Relaxed surfaces of CuO2K3F2 (Immm)

Miller indices refer to the conventional cell with roughly a = 4.0 Å, b = 5.4 Å, c = 26.3 Å. A slab's termination, or an adsorbate's site, needn't be the most stable one. Unless it was free, the lattice is the bulk crystal's, which may come from another functional.

A (001) slab (2 Cu, 4 F, 6 K and 4 O atoms), relaxed in r2SCAN+rVV10 with the first 4 atoms held:
16
Lattice="3.9641 0 0 0 5.3364 0 0 0 27.3864" pbc="T T F"
K 1.982 0 12.689
K 0 2.668 13.804
F 0 0 14.461
F 1.982 2.668 15.495
K 1.982 0 7.91
O 0 1.319 9.002
O 0 4.018 9.002
Cu 0 0 10.243
Cu 0 2.668 10.216
O 0 1.344 11.456
O 0 3.993 11.456
K 1.982 0 16.029
K 0 2.668 17.478
F 0 0 17.837
F 1.982 2.668 19.129
K 1.982 0 19.411

A (001) slab (2 Cu, 4 F, 6 K and 4 O atoms), relaxed in r2SCAN+rVV10:
16
Lattice="3.9641 0 0 0 5.3364 0 0 0 27.303" pbc="T T F"
K 1.982 0 7.933
F 1.982 2.668 8.384
F 0 0 9.426
K 0 2.668 9.989
K 1.982 0 11.244
O 0 1.335 12.424
O 0 4.001 12.424
Cu 0 0 13.652
Cu 0 2.668 13.652
O 0 1.335 14.879
O 0 4.001 14.879
K 1.982 0 16.059
K 0 2.668 17.314
F 0 0 17.877
F 1.982 2.668 18.919
K 1.982 0 19.37

A (107) slab (8 Cu, 16 F, 24 K and 16 O atoms), relaxed in r2SCAN+rVV10 with the first 28 atoms held:
64
Lattice="5.3364 0 0 -2.6682 18.973 0 0 0 25.4654" pbc="T T F"
K 0 11.631 10.938
F 0 8.974 10.994
K 0 6.402 11.143
F 0 3.719 11.172
K 0 1.116 11.287
Cu 0 14.755 11.381
Cu 2.668 14.755 11.381
K 2.668 9.422 11.474
K 2.668 4.135 11.619
F 2.668 6.818 11.589
F 2.668 1.563 11.767
K 0 17.879 11.824
O -1.334 15.592 12.278
O 1.334 15.592 12.278
O -1.334 11.02 13.188
O 1.334 11.02 13.188
K 0 8.733 13.642
F 0 6.075 13.698
K 0 3.503 13.847
F 0 0.82 13.876
K 2.668 17.19 13.991
Cu 0 11.856 14.085
Cu 2.668 11.856 14.085
K 2.668 6.523 14.178
K 2.668 1.236 14.323
F 2.668 3.92 14.293
K 0 14.98 14.528
F 0 17.638 14.471
O -1.336 16.674 8.05
O 1.336 16.674 8.05
K 0 14.51 8.2
F 0 11.867 8.311
K 0 9.364 8.448
K 0 4.247 8.604
F 0 6.699 8.57
K 2.668 12.276 8.787
Cu 0 17.639 8.762
Cu 2.668 17.62 8.794
K 2.668 6.987 8.907
F 2.668 9.58 8.895
F 2.668 4.307 8.958
K 2.668 1.715 9.175
O -1.341 18.619 9.54
O 1.341 18.619 9.54
O -1.335 13.893 10.505
O 1.335 13.893 10.505
O -1.335 12.719 14.96
O 1.335 12.719 14.96
O 1.341 7.992 15.925
O 3.996 7.992 15.925
K 0 5.923 16.29
F 0 3.331 16.507
K 0 0.651 16.558
F 2.668 17.031 16.57
Cu 0 8.972 16.703
Cu 2.668 8.991 16.671
K 2.668 14.336 16.678
F 2.668 0.939 16.896
K 2.668 3.391 16.862
K 0 17.247 17.017
F 0 14.744 17.155
K 0 12.101 17.265
O -1.336 9.937 17.416
O 1.336 9.937 17.416

A (105) slab (8 Cu, 16 F, 24 K and 16 O atoms), relaxed in r2SCAN+rVV10 with the first 24 atoms held:
64
Lattice="5.3364 0 0 -2.6682 16.3 0 0 0 28.3169" pbc="T T F"
K 0 14.985 11.754
F 0 12.374 12.251
O 1.334 2.813 12.419
O 4.002 2.813 12.419
K 2.668 12.895 12.65
K 0 9.862 12.824
F 2.668 10.347 13.195
F 0 7.221 13.298
K 2.668 7.706 13.669
K 0 4.673 13.843
O -1.334 14.755 14.075
O 1.334 14.755 14.075
F 2.668 5.194 14.242
K 2.668 2.583 14.739
Cu 0 15.729 14.82
Cu 2.668 15.729 14.82
K 0 12.575 14.902
F 0 9.963 15.398
O 1.334 0.402 15.566
O 4.002 0.402 15.566
K 2.668 10.485 15.797
K 0 7.452 15.971
F 2.668 7.937 16.343
F 0 4.811 16.445
O 1.33 3.202 8.085
O 4.007 3.202 8.085
K 2.668 7.368 8.503
K 2.668 1.092 8.58
Cu 0 4.273 8.64
Cu 2.668 4.281 8.6
F 0 14.801 9.111
O 1.333 5.388 9.193
O 4.004 5.388 9.193
K 2.668 15.29 9.504
K 0 12.355 9.665
F 0 9.71 10.11
F 2.668 12.706 10.083
K 2.668 10.192 10.625
K 0 7.125 10.695
O 1.333 0.824 10.973
O 4.004 0.824 10.973
F 2.668 7.698 11.059
K 2.668 4.966 11.552
Cu 0 1.821 11.689
Cu 2.668 1.819 11.689
K 2.668 5.178 16.755
K 0 2.203 17.039
O -1.331 12.252 17.29
O 1.331 12.252 17.29
F 2.668 2.762 17.361
K 2.668 0.163 17.921
Cu 2.668 13.309 17.922
K 0 10.223 17.968
Cu 0 13.308 17.969
F 0 7.761 18.633
O -1.349 14.329 18.59
O 1.349 14.329 18.59
K 2.668 7.811 18.933
K 0 5.095 19.106
F 2.668 5.43 19.349
F 0 2.587 19.567
K 2.668 2.84 19.963
K 2.668 16.09 20.26
F 2.668 0.459 20.452

A (103) slab (6 Cu, 12 F, 18 K and 12 O atoms), relaxed in r2SCAN+rVV10:
48
Lattice="5.3364 0 0 -2.6682 14.2419 0 0 0 26.293" pbc="T T F"
F 2.668 5.369 7.928
K 0 6.082 7.955
K 2.668 12.379 8.81
K 2.668 3.167 8.935
O -1.318 8.145 9.207
O 1.318 8.145 9.207
F 0 3.594 9.253
Cu 0 9.322 9.533
Cu 2.668 9.308 9.48
O -1.34 10.516 9.824
O 1.34 10.516 9.824
F 2.668 0.648 9.911
K 0 1.305 10.324
K 2.668 6.219 10.337
K 0 12.537 11.012
F 2.668 13.156 11.223
F 2.668 3.755 11.475
K 0 4.438 11.674
K 2.668 10.657 12.264
K 2.668 1.479 12.53
F 0 1.998 12.794
O 1.335 6.463 12.75
O 4.001 6.463 12.75
Cu 0 7.622 13.146
Cu 2.668 7.622 13.146
O -1.335 8.78 13.543
O 1.335 8.78 13.543
F 0 13.245 13.499
K 2.668 13.764 13.763
K 2.668 4.586 14.029
K 0 10.805 14.619
F 2.668 11.488 14.818
F 2.668 2.087 15.07
K 0 2.706 15.281
K 2.668 9.024 15.956
K 0 13.938 15.969
F 0 0.353 16.382
O 1.34 4.727 16.469
O 3.996 4.727 16.469
Cu 0 5.921 16.76
Cu 2.668 5.936 16.813
F 0 11.649 17.04
O -1.318 7.098 17.086
O 1.318 7.098 17.086
K 2.668 12.076 17.358
K 2.668 2.864 17.483
K 0 9.161 18.338
F 2.668 9.874 18.365
